Relaxed point defects in Ga4SbAs3 (P-43m)

Each is one defect in a periodic cell, named by the atoms that it adds and removes. Nearby atoms may have rearranged, and its site needn't be the most stable one. Unless it was free, the lattice is the bulk crystal's, which may come from another functional.

Os in place of one Ga atom (As18Ga23OsSb6, charge -1), loosely relaxed in r2SCAN+rVV10:
48
Lattice="-5.7645 -5.7645 5.7645 -5.7645 5.7645 5.7645 -5.7645 0 -11.5289" pbc="T T T"
Ga -7.203 -1.433 -10.055
As -8.652 -0.032 -8.617
Ga -10.019 -1.571 -7.231
Ga -7.368 1.481 -7.158
As -8.562 -3.02 -5.803
Sb -5.764 -0.005 -5.778
Sb -11.514 -0.056 -5.746
As -8.696 2.907 -5.711
Sb -11.412 -5.602 -5.642
Ga -7.24 -1.538 -4.31
Ga -10.034 1.473 -4.266
Os -10.032 -4.014 -4.22
As -8.648 -0.052 -2.9
As -2.849 -0.017 -2.87
As -11.48 2.906 -2.932
As -5.791 2.876 -2.91
As -11.645 -2.989 -2.805
Ga -12.939 1.502 -1.591
Ga -10.006 4.343 -1.557
Ga -7.274 -4.27 -1.533
Ga -10.057 -1.549 -1.505
Ga -4.244 -1.501 -1.482
Ga -7.262 1.466 -1.511
Ga -15.827 -1.426 -1.43
As -8.636 -2.897 0.003
Sb -11.527 -0.011 -0.036
Sb -5.754 -0.001 -0.003
As -8.649 2.891 -0.034
Ga -10.028 -4.291 1.495
Ga -7.256 -1.488 1.486
Ga -13.053 -1.434 1.503
Ga -10.043 1.484 1.467
Ga -4.269 1.479 1.522
Ga -7.241 4.247 1.483
As -14.506 0.154 2.751
As -5.777 -2.896 2.87
As -8.653 -0.004 2.883
As -11.499 2.885 2.886
As -5.758 2.891 2.918
Ga -7.234 -4.281 4.301
Ga -10.059 -1.513 4.263
Ga -7.237 1.457 4.29
Sb -11.547 -0.001 5.738
As -8.669 -2.893 5.761
As -8.602 2.887 5.778
Ga -10.031 1.487 7.247
Ga -7.275 -1.534 7.271
As -8.645 -0.007 8.644

Os in place of one Ga atom (As18Ga23OsSb6, charge +1), loosely relaxed in r2SCAN+rVV10:
48
Lattice="-5.7645 -5.7645 5.7645 -5.7645 5.7645 5.7645 -5.7645 0 -11.5289" pbc="T T T"
Ga -7.244 -1.483 -10.004
As -8.643 -0.002 -8.636
Ga -7.254 1.459 -7.231
Sb -11.529 0.008 -5.759
As -8.641 2.876 -5.766
Sb -11.46 -5.691 -5.69
As -8.658 -2.902 -5.718
Sb -5.742 -0.006 -5.749
Ga -10.027 1.48 -4.265
Os -9.989 -4.224 -4.233
Ga -7.245 -1.482 -4.234
As -11.488 -2.912 -2.912
As -5.734 -2.865 -2.868
As -8.625 0.018 -2.863
As -2.853 0.01 -2.852
As -11.526 2.878 -2.877
Ga -7.243 -4.232 -1.488
Ga -15.781 -1.48 -1.472
Ga -9.99 -1.495 -1.488
Ga -4.258 -1.464 -1.469
Ga -13.013 1.464 -1.501
Ga -7.237 1.509 -1.47
Ga -10.052 4.261 -1.485
As -8.629 -2.879 0.021
Sb -11.515 -0.005 -0.007
Sb -5.754 0.017 0.02
As -8.629 2.906 0.006
Ga -10.02 -4.264 1.514
Ga -13.006 -1.504 1.464
Ga -7.247 -1.47 1.504
Ga -10.027 1.504 1.488
Ga -4.274 1.511 1.52
Ga -7.241 4.3 1.504
As -14.435 0.053 2.848
As -11.531 -2.872 2.889
As -5.764 -2.886 2.878
As -8.646 0.014 2.887
As -5.768 2.911 2.91
Ga -7.247 -4.238 4.295
Ga -10.042 -1.472 4.269
Ga -4.306 -1.489 4.27
Ga -7.258 1.503 4.28
As -8.667 -2.875 5.765
Sb -11.532 0.016 5.758
As -8.621 2.91 5.772
Ga -7.265 -1.488 7.232
Ga -10.028 1.51 7.245
As -8.655 -0.002 8.643

Os in place of one Ga atom (As18Ga23OsSb6, charge +3, atomic moments summing to 1.5 μB), loosely relaxed in r2SCAN+rVV10:
48
Lattice="-5.7645 -5.7645 5.7645 -5.7645 5.7645 5.7645 -5.7645 0 -11.5289" pbc="T T T"
Ga -7.286 -1.499 -9.999
Ga -7.291 1.437 -7.231
Sb -5.753 -0.013 -5.766
As -8.656 2.868 -5.772
Sb -11.447 -5.691 -5.677
As -8.673 -2.923 -5.721
Ga -10.04 1.476 -4.268
Os -9.978 -4.234 -4.23
Ga -7.245 -1.474 -4.221
As -11.467 -2.94 -2.924
As -8.629 0.016 -2.872
As -2.871 -0.007 -2.863
As -11.534 2.882 -2.894
As -5.76 2.879 -2.883
Ga -7.24 -4.239 -1.51
Ga -15.766 -1.496 -1.501
Ga -9.96 -1.484 -1.474
Ga -4.272 -1.469 -1.482
Ga -13.009 1.443 -1.531
Ga -7.243 1.51 -1.483
Ga -10.068 4.239 -1.484
As -8.634 -2.91 0.009
Sb -11.512 -0.01 -0.014
Sb -5.776 -0.002 0.016
As -8.622 2.9 -0.001
Ga -12.986 -1.534 1.44
Ga -10.03 -4.277 1.51
Ga -7.268 -1.494 1.5
Ga -10.008 1.506 1.484
Ga -4.318 1.52 1.516
Ga -7.252 4.307 1.492
As -14.434 0.002 2.833
As -5.756 -2.915 2.875
As -8.646 -0.002 2.88
As -2.907 -0.006 2.872
As -11.505 2.888 2.876
As -5.797 2.917 2.905
Ga -4.332 -1.478 4.246
Ga -7.295 -4.228 4.26
Ga -10.037 -1.486 4.257
Ga -7.27 1.498 4.27
Sb -11.533 -0.005 5.734
As -8.634 2.908 5.748
As -8.679 -2.897 5.776
Sb -5.771 0 5.767
Ga -7.286 -1.485 7.209
Ga -10.035 1.505 7.214
As -8.666 -0.009 8.621

Os in place of one Ga atom (As18Ga23OsSb6, charge -3), loosely relaxed in r2SCAN+rVV10:
48
Lattice="-5.7645 -5.7645 5.7645 -5.7645 5.7645 5.7645 -5.7645 0 -11.5289" pbc="T T T"
Ga -7.199 -1.425 -10.088
Ga -9.97 -1.493 -7.302
Ga -7.294 1.555 -7.273
As -8.707 -2.95 -5.795
Sb -11.517 -0.071 -5.756
Sb -5.769 -0.004 -5.836
As -8.681 2.902 -5.749
Sb -11.403 -5.583 -5.633
Ga -7.287 -1.514 -4.361
Ga -10.057 1.504 -4.292
Os -9.932 -4.161 -4.173
Ga -13.056 -1.495 -4.202
As -11.558 -2.983 -2.965
As -5.801 -2.898 -2.901
As -2.857 -0.058 -2.885
As -8.668 -0.03 -2.915
As -5.753 2.81 -2.897
As -11.517 2.899 -2.916
Ga -7.303 -4.319 -1.523
Ga -10.111 -1.536 -1.543
Ga -4.276 -1.543 -1.514
Ga -7.269 1.432 -1.502
Ga -13.035 1.561 -1.521
Ga -9.98 4.257 -1.518
Ga -15.833 -1.408 -1.429
As -8.667 -2.892 -0.022
Sb -11.59 -0.022 -0.031
Sb -5.744 -0.023 -0.008
As -8.662 2.807 0.018
Ga -10.025 -4.339 1.468
Ga -13.036 -1.515 1.538
Ga -7.281 -1.492 1.472
Ga -10.087 1.44 1.488
Ga -4.252 1.516 1.468
Ga -7.261 4.196 1.488
As -14.464 0.004 2.817
As -2.869 0.037 2.841
As -5.801 -2.859 2.873
As -8.672 -0.014 2.886
As -5.748 2.874 2.907
Ga -7.228 -4.303 4.304
Ga -10.063 -1.524 4.261
Ga -7.237 1.441 4.292
As -8.646 -2.86 5.745
Sb -11.554 -0.023 5.765
As -8.635 2.865 5.759
Ga -10.08 1.504 7.263
As -8.677 0.053 8.654

Os in place of one Ga atom (As18Ga23OsSb6, charge -2, atomic moments summing to 0.7 μB), loosely relaxed in r2SCAN+rVV10:
48
Lattice="-5.7645 -5.7645 5.7645 -5.7645 5.7645 5.7645 -5.7645 0 -11.5289" pbc="T T T"
Ga -7.188 -1.429 -10.058
As -8.637 0.003 -8.643
Ga -9.989 -1.532 -7.261
Ga -7.328 1.51 -7.193
As -8.61 -2.975 -5.817
Sb -5.752 -0.01 -5.795
Sb -11.504 -0.061 -5.743
As -8.677 2.906 -5.713
Sb -11.404 -5.594 -5.638
Ga -7.247 -1.531 -4.324
Ga -10.031 1.485 -4.269
Os -9.999 -4.052 -4.216
Ga -13.036 -1.516 -4.23
As -11.614 -2.978 -2.861
As -14.41 0.016 -2.871
As -8.647 -0.047 -2.898
As -2.847 -0.032 -2.87
As -5.762 2.847 -2.894
As -11.478 2.902 -2.913
Ga -12.961 1.52 -1.554
Ga -7.279 -4.308 -1.52
Ga -10.072 -1.546 -1.51
Ga -4.247 -1.523 -1.488
Ga -7.256 1.451 -1.5
Ga -9.964 4.307 -1.533
Ga -15.82 -1.421 -1.421
As -8.636 -2.899 -0.002
Sb -11.547 -0.024 -0.017
Sb -5.739 -0.011 0.002
As -8.642 2.85 0.003
Ga -10.021 -4.309 1.488
Ga -13.047 -1.462 1.549
Ga -7.257 -1.492 1.486
Ga -10.052 1.463 1.485
Ga -4.249 1.498 1.501
Ga -7.239 4.225 1.497
As -14.496 0.104 2.781
As -5.776 -2.88 2.876
As -8.651 -0.012 2.892
As -11.521 2.87 2.888
As -5.743 2.879 2.921
Ga -7.221 -4.295 4.304
Ga -10.051 -1.518 4.272
Ga -7.229 1.448 4.299
As -8.645 -2.879 5.757
Sb -11.536 -0.011 5.765
As -8.603 2.877 5.781
Ga -10.039 1.491 7.265

Os in place of one Ga atom (As18Ga23OsSb6, atomic moments summing to 0.7 μB), loosely relaxed in r2SCAN+rVV10:
48
Lattice="-5.7645 -5.7645 5.7645 -5.7645 5.7645 5.7645 -5.7645 0 -11.5289" pbc="T T T"
Ga -7.224 -1.454 -10.021
As -8.648 -0.011 -8.619
Ga -10.038 -1.527 -7.233
Ga -7.307 1.478 -7.19
As -8.593 -2.958 -5.758
Sb -5.748 0.001 -5.761
Sb -11.444 -5.655 -5.669
Sb -11.519 -0.019 -5.746
As -8.664 2.897 -5.734
Ga -7.235 -1.502 -4.267
Ga -10.025 1.483 -4.263
Os -10.013 -4.132 -4.227
As -14.412 0.005 -2.877
As -8.633 -0.013 -2.878
As -2.849 0.003 -2.855
As -11.498 2.896 -2.9
As -5.771 2.885 -2.887
As -11.572 -2.941 -2.85
Ga -7.255 -4.25 -1.507
Ga -10.026 -1.514 -1.492
Ga -4.249 -1.478 -1.471
Ga -12.967 1.487 -1.54
Ga -7.249 1.492 -1.485
Ga -10.025 4.309 -1.519
Ga -15.8 -1.448 -1.448
As -8.63 -2.882 0.012
Sb -11.515 -0.001 -0.012
Sb -5.753 0.012 0.014
As -8.636 2.908 -0.009
Ga -10.018 -4.273 1.505
Ga -13.016 -1.471 1.488
Ga -7.249 -1.476 1.501
Ga -10.03 1.501 1.484
Ga -4.269 1.5 1.523
Ga -7.237 4.283 1.501
As -14.454 0.095 2.801
As -5.766 -2.884 2.884
As -8.644 0.011 2.891
As -11.497 2.898 2.897
As -5.758 2.907 2.917
Ga -7.24 -4.252 4.304
Ga -10.047 -1.485 4.271
Ga -7.242 1.488 4.292
As -8.664 -2.875 5.769
Sb -11.534 0.016 5.756
As -8.61 2.904 5.782
Ga -7.271 -1.501 7.262
Ga -10.027 1.507 7.254

Os in place of one Ga atom (As18Ga23OsSb6, charge +2, atomic moments summing to 0.8 μB), loosely relaxed in r2SCAN+rVV10:
48
Lattice="-5.7645 -5.7645 5.7645 -5.7645 5.7645 5.7645 -5.7645 0 -11.5289" pbc="T T T"
Ga -7.274 -1.482 -9.989
As -8.656 0.008 -8.634
Ga -7.272 1.459 -7.229
Sb -11.536 0.007 -5.752
Sb -5.74 0.002 -5.758
As -8.649 2.882 -5.766
Sb -11.44 -5.684 -5.678
As -8.667 -2.897 -5.724
Ga -10.029 1.477 -4.264
Os -9.961 -4.232 -4.226
Ga -7.241 -1.47 -4.222
As -11.45 -2.915 -2.916
As -8.622 0.023 -2.861
As -2.861 0.002 -2.852
As -11.521 2.894 -2.888
Ga -7.234 -4.22 -1.487
Ga -15.777 -1.479 -1.485
Ga -9.972 -1.49 -1.481
Ga -4.263 -1.464 -1.469
Ga -13.003 1.46 -1.515
Ga -7.234 1.51 -1.467
Ga -10.054 4.249 -1.473
As -8.629 -2.887 0.024
Sb -11.506 0 -0.012
Sb -5.759 0.008 0.024
As -8.625 2.903 0.009
Ga -12.984 -1.517 1.448
Ga -10.023 -4.265 1.517
Ga -7.258 -1.478 1.511
Ga -10.017 1.504 1.49
Ga -4.291 1.51 1.523
Ga -7.244 4.3 1.505
As -11.526 -2.874 2.892
As -5.755 -2.894 2.883
As -14.427 0.022 2.85
As -8.647 0.01 2.89
As -11.495 2.901 2.886
As -5.773 2.914 2.912
Ga -7.28 -4.218 4.276
Ga -10.035 -1.474 4.269
Ga -4.316 -1.479 4.269
Ga -7.265 1.506 4.275
As -8.677 -2.879 5.78
Sb -11.532 0.006 5.752
As -8.622 2.914 5.766
Ga -7.276 -1.487 7.232
Ga -10.03 1.511 7.235
As -8.661 0.004 8.639

Os in place of one Ga atom (As18Ga23OsSb6, charge +1), loosely relaxed in HSE06:
48
Lattice="-5.7645 -5.7645 5.7645 -5.7645 5.7645 5.7645 -5.7645 0 -11.5289" pbc="T T T"
Ga -7.235 -1.475 -10.009
As -8.643 -0.007 -8.633
Ga -7.253 1.457 -7.23
Sb -11.529 0.013 -5.758
As -8.64 2.879 -5.764
Sb -11.439 -5.679 -5.672
As -8.662 -2.91 -5.72
Sb -5.752 -0.007 -5.749
Ga -10.033 1.482 -4.267
Os -9.986 -4.22 -4.237
Ga -7.248 -1.487 -4.234
As -11.483 -2.925 -2.917
As -5.736 -2.866 -2.866
As -8.627 0.019 -2.868
As -2.852 0.018 -2.852
As -11.53 2.88 -2.873
Ga -7.248 -4.238 -1.491
Ga -15.783 -1.472 -1.465
Ga -9.992 -1.496 -1.495
Ga -4.257 -1.463 -1.468
Ga -13.011 1.456 -1.496
Ga -7.237 1.508 -1.472
Ga -10.059 4.266 -1.481
As -8.633 -2.88 0.017
Sb -11.511 -0.011 -0.01
Sb -5.757 0.017 0.016
As -8.633 2.904 0.006
Ga -10.027 -4.268 1.508
Ga -13.005 -1.497 1.462
Ga -7.25 -1.469 1.5
Ga -10.031 1.499 1.486
Ga -4.274 1.503 1.513
Ga -7.242 4.303 1.501
As -14.449 0.053 2.84
As -11.53 -2.869 2.886
As -5.767 -2.884 2.881
As -8.643 0.019 2.891
As -5.76 2.914 2.904
Ga -7.236 -4.244 4.307
Ga -10.042 -1.469 4.273
Ga -4.311 -1.488 4.278
Ga -7.249 1.508 4.282
As -8.662 -2.873 5.768
Sb -11.534 0.018 5.758
As -8.622 2.908 5.777
Ga -7.253 -1.489 7.231
Ga -10.034 1.505 7.245
As -8.651 -0.006 8.641

Os in place of one Ga atom (As18Ga23OsSb6, atomic moments summing to 0.7 μB), loosely relaxed in HSE06:
48
Lattice="-5.7645 -5.7645 5.7645 -5.7645 5.7645 5.7645 -5.7645 0 -11.5289" pbc="T T T"
Ga -7.215 -1.445 -10.028
As -8.647 -0.014 -8.618
Ga -10.04 -1.527 -7.23
Ga -7.307 1.472 -7.186
As -8.593 -2.967 -5.772
Sb -5.756 -0.006 -5.757
Sb -11.517 -0.017 -5.746
As -8.666 2.899 -5.735
Sb -11.417 -5.638 -5.642
Ga -7.243 -1.51 -4.27
Ga -10.031 1.484 -4.266
Os -10.006 -4.111 -4.222
As -14.41 0.002 -2.881
As -8.637 -0.013 -2.881
As -2.848 0.011 -2.854
As -11.5 2.9 -2.898
As -11.58 -2.951 -2.849
Ga -7.264 -4.254 -1.513
Ga -10.028 -1.521 -1.5
Ga -4.252 -1.474 -1.469
Ga -12.96 1.477 -1.538
Ga -7.248 1.493 -1.488
Ga -10.027 4.314 -1.517
Ga -15.806 -1.438 -1.44
As -8.632 -2.883 0.012
Sb -11.509 -0.009 -0.013
Sb -5.753 0.018 0.011
As -8.639 2.907 -0.01
Ga -10.025 -4.278 1.5
Ga -13.018 -1.467 1.486
Ga -7.247 -1.474 1.497
Ga -10.033 1.498 1.482
Ga -4.269 1.496 1.52
Ga -7.238 4.286 1.497
As -14.466 0.092 2.79
As -11.532 -2.874 2.876
As -5.769 -2.885 2.885
As -8.643 0.014 2.892
As -11.499 2.896 2.898
As -5.754 2.909 2.916
Ga -7.224 -4.263 4.318
Ga -10.047 -1.48 4.279
Ga -7.237 1.489 4.295
As -8.659 -2.878 5.769
Sb -11.541 0.021 5.754
As -8.612 2.905 5.785
Ga -7.262 -1.503 7.259
Ga -10.033 1.501 7.251

Os in place of one Ga atom (As18Ga23OsSb6, charge -1), loosely relaxed in HSE06:
48
Lattice="-5.7645 -5.7645 5.7645 -5.7645 5.7645 5.7645 -5.7645 0 -11.5289" pbc="T T T"
Ga -7.194 -1.422 -10.062
As -8.658 -0.033 -8.619
Ga -10.01 -1.576 -7.221
Ga -7.372 1.469 -7.145
As -8.549 -3.044 -5.817
Sb -11.515 -0.055 -5.752
Sb -5.764 -0.017 -5.778
As -8.7 2.912 -5.71
Sb -11.381 -5.587 -5.611
Ga -13.026 -1.539 -4.255
Ga -7.249 -1.547 -4.318
Ga -10.036 1.469 -4.271
Os -10.045 -3.977 -4.23
As -8.647 -0.053 -2.897
As -2.848 -0.009 -2.864
As -11.473 2.912 -2.936
As -5.782 2.877 -2.911
As -11.655 -3.003 -2.79
Ga -12.921 1.487 -1.598
Ga -9.999 4.352 -1.562
Ga -7.294 -4.285 -1.545
Ga -10.067 -1.551 -1.506
Ga -4.251 -1.502 -1.485
Ga -7.262 1.472 -1.509
Ga -15.834 -1.416 -1.424
As -8.638 -2.897 -0.002
Sb -11.528 -0.017 -0.025
Sb -5.753 0.003 -0.007
As -8.654 2.895 -0.029
Ga -10.031 -4.298 1.485
Ga -7.251 -1.49 1.483
Ga -13.059 -1.43 1.512
Ga -10.045 1.481 1.469
Ga -4.27 1.48 1.515
Ga -7.241 4.256 1.482
As -14.535 0.164 2.72
As -5.773 -2.894 2.878
As -8.652 -0.008 2.884
As -11.511 2.879 2.886
As -5.757 2.894 2.917
Ga -7.211 -4.295 4.318
Ga -10.062 -1.507 4.272
Ga -7.238 1.46 4.293
Sb -11.552 0.012 5.739
As -8.659 -2.894 5.757
As -8.606 2.891 5.781
Ga -10.035 1.484 7.247
As -8.641 -0.011 8.64

Os in place of one Ga atom (As18Ga23OsSb6, charge +3, atomic moments summing to 1.5 μB), loosely relaxed in HSE06:
48
Lattice="-5.7645 -5.7645 5.7645 -5.7645 5.7645 5.7645 -5.7645 0 -11.5289" pbc="T T T"
Ga -7.279 -1.498 -10.001
Ga -7.291 1.425 -7.225
Sb -11.532 0.001 -5.757
Sb -5.756 -0.016 -5.762
As -8.653 2.87 -5.772
Sb -11.421 -5.672 -5.656
As -8.69 -2.932 -5.716
Ga -10.043 1.477 -4.27
Os -9.982 -4.234 -4.234
Ga -7.246 -1.478 -4.218
As -11.46 -2.953 -2.933
As -8.631 0.018 -2.876
As -2.87 -0.005 -2.862
As -11.537 2.881 -2.89
Ga -7.24 -4.236 -1.505
Ga -15.765 -1.494 -1.5
Ga -9.951 -1.485 -1.474
Ga -4.275 -1.467 -1.478
Ga -13.006 1.433 -1.524
Ga -7.242 1.51 -1.482
Ga -10.077 4.243 -1.479
As -8.633 -2.911 0.015
Sb -11.512 -0.019 -0.019
Sb -5.773 0.002 0.01
As -8.626 2.901 -0.002
Ga -12.982 -1.53 1.438
Ga -10.036 -4.279 1.508
Ga -7.265 -1.48 1.494
Ga -10.014 1.497 1.476
Ga -4.32 1.512 1.512
Ga -7.252 4.309 1.488
As -14.447 0.013 2.82
As -11.523 -2.881 2.884
As -5.759 -2.916 2.87
As -8.647 0.003 2.883
As -2.904 -0.008 2.872
As -11.504 2.883 2.874
As -5.793 2.919 2.904
Ga -4.344 -1.474 4.242
Ga -7.288 -4.23 4.265
Ga -10.039 -1.478 4.263
Ga -7.261 1.497 4.274
Sb -11.539 -0.002 5.734
As -8.631 2.907 5.749
As -8.679 -2.9 5.776
Ga -7.284 -1.483 7.201
Ga -10.039 1.499 7.209
As -8.665 -0.008 8.622

Os in place of one Ga atom (As18Ga23OsSb6, charge -3), loosely relaxed in HSE06:
48
Lattice="-5.7645 -5.7645 5.7645 -5.7645 5.7645 5.7645 -5.7645 0 -11.5289" pbc="T T T"
Ga -7.184 -1.413 -10.099
Ga -9.971 -1.488 -7.3
Ga -7.283 1.554 -7.282
As -8.731 -2.958 -5.797
Sb -11.516 -0.073 -5.754
Sb -5.773 -0.007 -5.835
As -8.683 2.9 -5.757
Sb -11.375 -5.545 -5.599
Ga -7.298 -1.523 -4.372
Ga -10.056 1.503 -4.293
Os -9.907 -4.162 -4.151
Ga -13.052 -1.493 -4.202
As -11.557 -2.993 -2.987
As -5.803 -2.894 -2.905
As -2.862 -0.052 -2.889
As -8.671 -0.037 -2.913
As -5.748 2.813 -2.897
As -11.523 2.895 -2.918
Ga -10.126 -1.545 -1.553
Ga -7.31 -4.322 -1.536
Ga -4.278 -1.54 -1.511
Ga -7.27 1.434 -1.505
Ga -13.039 1.56 -1.507
Ga -9.99 4.255 -1.516
Ga -15.847 -1.392 -1.413
As -8.671 -2.891 -0.028
Sb -11.588 -0.024 -0.029
Sb -5.747 -0.018 -0.01
As -8.662 2.809 0.021
Ga -10.032 -4.339 1.459
Ga -13.037 -1.517 1.531
Ga -7.276 -1.497 1.468
Ga -10.087 1.436 1.487
Ga -4.254 1.518 1.464
Ga -7.256 4.205 1.484
As -14.466 -0.015 2.818
As -2.866 0.039 2.832
As -5.802 -2.863 2.882
As -8.667 -0.019 2.887
As -5.747 2.878 2.91
Ga -7.214 -4.322 4.317
Ga -10.063 -1.522 4.268
Ga -7.233 1.441 4.296
As -8.637 -2.863 5.742
Sb -11.556 -0.011 5.759
As -8.632 2.868 5.763
Ga -10.081 1.503 7.264
As -8.68 0.054 8.66

Os in place of one Ga atom (As18Ga23OsSb6, charge -2, atomic moments summing to 0.7 μB), loosely relaxed in HSE06:
48
Lattice="-5.7645 -5.7645 5.7645 -5.7645 5.7645 5.7645 -5.7645 0 -11.5289" pbc="T T T"
Ga -7.175 -1.418 -10.068
As -8.636 0.003 -8.648
Ga -9.984 -1.531 -7.257
Ga -7.322 1.504 -7.189
As -8.612 -2.986 -5.83
Sb -5.753 -0.016 -5.794
Sb -11.502 -0.065 -5.743
As -8.678 2.906 -5.714
Sb -11.378 -5.569 -5.61
Ga -7.258 -1.538 -4.334
Ga -10.035 1.484 -4.272
Os -9.992 -4.033 -4.213
Ga -13.028 -1.518 -4.228
As -11.62 -2.99 -2.864
As -14.412 0.013 -2.872
As -8.649 -0.048 -2.896
As -2.849 -0.026 -2.869
As -5.759 2.848 -2.894
As -11.478 2.905 -2.915
Ga -12.955 1.513 -1.553
Ga -7.291 -4.321 -1.53
Ga -10.086 -1.55 -1.516
Ga -4.253 -1.522 -1.49
Ga -7.255 1.45 -1.497
Ga -9.966 4.312 -1.533
Ga -15.828 -1.409 -1.407
As -8.64 -2.899 -0.008
Sb -11.546 -0.025 -0.012
Sb -5.74 -0.011 0.001
As -8.645 2.853 0.006
Ga -10.026 -4.312 1.48
Ga -7.254 -1.497 1.484
Ga -10.054 1.459 1.486
Ga -4.253 1.497 1.498
Ga -7.236 4.234 1.494
Ga -13.049 -1.459 1.55
As -14.51 0.099 2.769
As -5.775 -2.882 2.885
As -8.646 -0.014 2.895
As -11.529 2.868 2.885
As -5.741 2.886 2.923
Ga -7.205 -4.31 4.32
Ga -10.052 -1.515 4.278
Ga -7.222 1.45 4.305
As -8.64 -2.882 5.757
Sb -11.535 -0.002 5.762
As -8.604 2.881 5.782
Ga -10.04 1.491 7.264

Os in place of one Ga atom (As18Ga23OsSb6, charge +2, atomic moments summing to 0.8 μB), loosely relaxed in HSE06:
48
Lattice="-5.7645 -5.7645 5.7645 -5.7645 5.7645 5.7645 -5.7645 0 -11.5289" pbc="T T T"
Ga -7.266 -1.472 -9.994
As -8.659 0.004 -8.632
Ga -7.269 1.451 -7.226
Sb -5.748 -0.001 -5.756
As -8.646 2.884 -5.768
Sb -11.414 -5.67 -5.653
As -8.677 -2.902 -5.72
Sb -11.532 0.01 -5.749
Ga -10.033 1.48 -4.266
Os -9.964 -4.233 -4.236
Ga -7.241 -1.476 -4.219
As -11.439 -2.924 -2.928
As -8.622 0.027 -2.867
As -11.528 2.895 -2.884
As -2.855 0.007 -2.849
Ga -7.237 -4.22 -1.488
Ga -15.78 -1.471 -1.477
Ga -9.967 -1.491 -1.486
Ga -4.263 -1.461 -1.465
Ga -13 1.449 -1.511
Ga -7.232 1.51 -1.467
Ga -10.063 4.254 -1.468
As -8.63 -2.887 0.026
Sb -11.503 -0.007 -0.017
Sb -5.762 0.01 0.018
As -8.63 2.902 0.008
Ga -12.981 -1.512 1.443
Ga -10.027 -4.271 1.513
Ga -7.254 -1.471 1.506
Ga -10.022 1.496 1.485
Ga -4.297 1.503 1.516
Ga -7.243 4.302 1.501
As -14.445 0.026 2.839
As -11.525 -2.872 2.888
As -5.76 -2.896 2.881
As -8.644 0.014 2.895
As -11.492 2.898 2.889
As -5.769 2.917 2.91
Ga -7.268 -4.221 4.29
Ga -10.04 -1.469 4.273
Ga -4.328 -1.48 4.274
Ga -7.256 1.507 4.282
As -8.676 -2.878 5.782
Sb -11.537 0.011 5.751
As -8.622 2.913 5.772
Ga -7.266 -1.487 7.223
Ga -10.035 1.503 7.233
As -8.658 -0.002 8.637
